Relaxed surfaces of SrNiSi2O6 (C2/c)

Miller indices refer to the conventional cell with roughly a = 9.9 Å, b = 9.1 Å, c = 5.3 Å, beta = 106.0°. A slab's termination, or an adsorbate's site, needn't be the most stable one. Unless it was free, the lattice is the bulk crystal's, which may come from another functional.

A (110) slab with CO added as an adsorbate (1 C, 8 Ni, 49 O, 16 Si and 8 Sr atoms), relaxed in r2SCAN+U with the first 22 atoms held:
82
Lattice="5.261 0 0 2.5253 13.2078 0 0 0 29.918" pbc="T T F"
O 1.991 6.472 6.82
O 3.257 13.074 6.82
Si 0.991 0.959 7.918
O 2.351 1.943 7.87
Si 2.253 7.563 7.918
O 3.614 8.548 7.871
O 5.075 2.149 8.06
Sr 1.377 4.519 8.133
O 6.338 8.754 8.06
Sr 2.639 11.124 8.134
Si 3.642 2.265 8.871
Si 4.906 8.87 8.872
O 1.041 0.091 9.314
O 3.453 3.826 9.302
O 2.306 6.695 9.314
O 4.717 10.431 9.301
Ni 3.929 5.828 9.999
Ni 5.19 12.429 9.997
O 3.612 1.125 10.05
O 4.875 7.73 10.052
O 5.699 5.109 10.591
O 6.962 11.712 10.589
Ni 5.324 0.431 11.009
Ni 6.588 7.034 11.011
O 0.647 2.433 11.168
O 1.911 9.036 11.17
Si 5.677 3.917 11.676
Si 6.941 10.521 11.676
O 3.081 6.18 11.781
O 4.343 12.784 11.779
Sr 2.739 1.799 12.295
Sr 4.004 8.402 12.299
O 4.273 3.972 12.586
O 5.536 10.575 12.584
O 1.649 4.17 12.803
O 2.912 10.775 12.803
Si 3.041 5.07 12.939
Si 4.305 11.675 12.938
O 4.683 0.424 12.984
O 5.947 7.021 12.989
O 3.302 5.528 14.433
O 4.569 12.136 14.43
Si 4.945 0.883 14.478
Si 6.21 7.483 14.481
O 1.076 1.784 14.614
O 2.342 8.383 14.615
O 3.713 1.982 14.833
O 4.978 8.582 14.83
Sr 5.248 4.156 15.121
Sr 6.51 10.754 15.123
O 6.171 6.376 15.644
O 7.432 12.979 15.635
Si 2.309 2.035 15.741
Si 3.575 8.638 15.742
O 3.346 10.123 16.245
O 2.077 3.518 16.254
Ni 2.664 5.522 16.411
Ni 3.927 12.125 16.404
O 2.286 0.842 16.824
O 3.555 7.446 16.827
Ni 4.057 0.12 17.416
O 4.375 4.825 17.369
Ni 5.328 6.739 17.427
O 5.642 11.436 17.363
O 4.521 2.12 18.116
O 1.688 5.86 18.113
O 5.813 8.735 18.083
O 2.948 12.464 18.1
Si 4.335 3.681 18.543
Si 5.615 10.286 18.535
Sr 1.345 1.422 19.272
Sr 2.637 8.034 19.283
O 4.182 10.401 19.344
O 2.908 3.804 19.365
O 5.627 3.996 19.547
Si 1.721 4.983 19.5
O 6.904 10.606 19.54
Si 3.005 11.589 19.492
O 1.943 6.063 20.621
O 3.269 12.679 20.593
C 4.47 7.03 21.426
O 4.666 6.57 22.431

A (110) slab with H2O added as an adsorbate (2 H, 8 Ni, 49 O, 16 Si and 8 Sr atoms), relaxed in r2SCAN+U with the first 22 atoms held:
83
Lattice="5.261 0 0 2.5253 13.2078 0 0 0 29.918" pbc="T T F"
O 1.991 6.472 6.82
O 3.257 13.074 6.82
Si 0.991 0.959 7.918
O 2.351 1.943 7.87
Si 2.253 7.563 7.918
O 3.614 8.548 7.871
O 5.075 2.149 8.06
Sr 1.377 4.519 8.133
O 6.338 8.754 8.06
Sr 2.639 11.124 8.134
Si 3.642 2.265 8.871
Si 4.906 8.87 8.872
O 1.041 0.091 9.314
O 3.453 3.826 9.302
O 2.306 6.695 9.314
O 4.717 10.431 9.301
Ni 3.929 5.828 9.999
Ni 5.19 12.429 9.997
O 3.612 1.125 10.05
O 4.875 7.73 10.052
O 5.699 5.109 10.591
O 6.962 11.712 10.589
Ni 5.325 0.423 11.021
Ni 6.585 7.039 11.006
O 1.906 9.036 11.142
O 0.65 2.424 11.193
Si 5.683 3.916 11.681
Si 6.933 10.513 11.662
O 3.079 6.182 11.777
O 4.343 12.785 11.781
Sr 2.763 1.791 12.309
Sr 3.991 8.404 12.291
O 4.276 3.974 12.583
O 5.534 10.577 12.576
O 1.652 4.179 12.807
O 2.911 10.759 12.782
Si 3.048 5.073 12.936
Si 4.294 11.668 12.932
O 4.691 0.357 13.043
O 5.946 7.075 12.978
O 3.322 5.538 14.425
O 4.527 12.102 14.437
Si 4.969 0.874 14.524
Si 6.204 7.531 14.472
O 1.102 1.786 14.595
O 2.34 8.432 14.603
O 3.736 1.995 14.804
O 4.977 8.635 14.843
Sr 5.254 4.139 15.14
Sr 6.571 10.852 15.055
O 6.175 6.398 15.608
Si 2.341 2.033 15.719
Si 3.564 8.674 15.739
O 7.455 13.037 15.743
O 2.108 3.512 16.255
O 3.309 10.131 16.319
Ni 2.668 5.546 16.372
Ni 3.948 12.144 16.438
O 2.314 0.828 16.781
O 3.535 7.459 16.795
O 4.386 4.921 17.349
O 5.671 11.336 17.317
Ni 5.323 6.74 17.385
Ni 4.046 0.141 17.643
O 4.625 2.254 17.902
O 1.703 5.875 18.08
O 5.739 8.633 18.123
O 3.074 12.492 18.231
Si 4.388 3.738 18.478
Si 5.632 10.206 18.473
Sr 1.511 1.608 19.044
Sr 2.657 7.959 19.209
O 2.952 3.816 19.299
O 4.294 10.419 19.434
O 6.975 10.447 19.438
Si 3.017 11.452 19.449
O 5.663 4.041 19.514
Si 1.772 5.002 19.467
O 3.456 0.233 19.589
H 5.616 12.619 19.933
O 2.061 6.073 20.579
O 3.069 12.307 20.846
H 7.513 12.832 20.902

A (110) slab (8 Ni, 48 O, 16 Si and 8 Sr atoms), relaxed in r2SCAN+U with the first 22 atoms held:
80
Lattice="5.261 0 0 2.5253 13.2078 0 0 0 29.918" pbc="T T F"
O 1.991 6.472 6.82
O 3.257 13.074 6.82
Si 0.991 0.959 7.918
O 2.351 1.943 7.87
Si 2.253 7.563 7.918
O 3.614 8.548 7.871
O 5.075 2.149 8.06
Sr 1.377 4.519 8.133
O 6.338 8.754 8.06
Sr 2.639 11.124 8.134
Si 3.642 2.265 8.871
Si 4.906 8.87 8.872
O 1.041 0.091 9.314
O 3.453 3.826 9.302
O 2.306 6.695 9.314
O 4.717 10.431 9.301
Ni 3.929 5.828 9.999
Ni 5.19 12.429 9.997
O 3.612 1.125 10.05
O 4.875 7.73 10.052
O 5.699 5.109 10.591
O 6.962 11.712 10.589
Ni 5.324 0.431 11.009
Ni 6.587 7.035 11.01
O 0.648 2.433 11.168
O 1.912 9.036 11.167
Si 5.678 3.916 11.676
Si 6.941 10.52 11.675
O 3.08 6.179 11.78
O 4.343 12.783 11.779
Sr 2.74 1.798 12.296
Sr 4.002 8.402 12.298
O 4.273 3.97 12.585
O 5.536 10.574 12.584
O 1.649 4.17 12.804
O 2.912 10.774 12.803
Si 3.042 5.07 12.939
Si 4.305 11.674 12.938
O 4.684 0.421 12.985
O 5.947 7.026 12.986
O 3.305 5.529 14.432
O 4.568 12.132 14.431
Si 4.947 0.881 14.478
Si 6.209 7.485 14.479
O 1.079 1.781 14.614
O 2.341 8.385 14.615
O 3.715 1.98 14.832
O 4.978 8.584 14.833
Sr 5.248 4.152 15.123
Sr 6.511 10.756 15.122
O 6.171 6.375 15.638
O 7.434 12.979 15.637
Si 2.311 2.034 15.742
Si 3.574 8.638 15.742
O 2.08 3.518 16.249
O 3.342 10.122 16.25
Ni 2.664 5.52 16.408
Ni 3.927 12.124 16.408
O 2.29 0.842 16.826
O 3.552 7.446 16.827
Ni 4.06 0.122 17.419
O 4.376 4.827 17.367
Ni 5.323 6.726 17.419
O 5.639 11.431 17.366
O 4.536 2.126 18.114
O 1.685 5.86 18.104
O 5.799 8.73 18.114
O 2.948 12.465 18.104
Si 4.346 3.686 18.547
Si 5.609 10.29 18.546
Sr 1.351 1.434 19.281
Sr 2.614 8.038 19.281
O 2.912 3.801 19.356
O 4.175 10.405 19.356
O 5.636 4.011 19.548
Si 1.737 4.993 19.5
O 6.899 10.614 19.547
Si 3 11.597 19.5
O 2.002 6.085 20.597
O 3.264 12.689 20.597
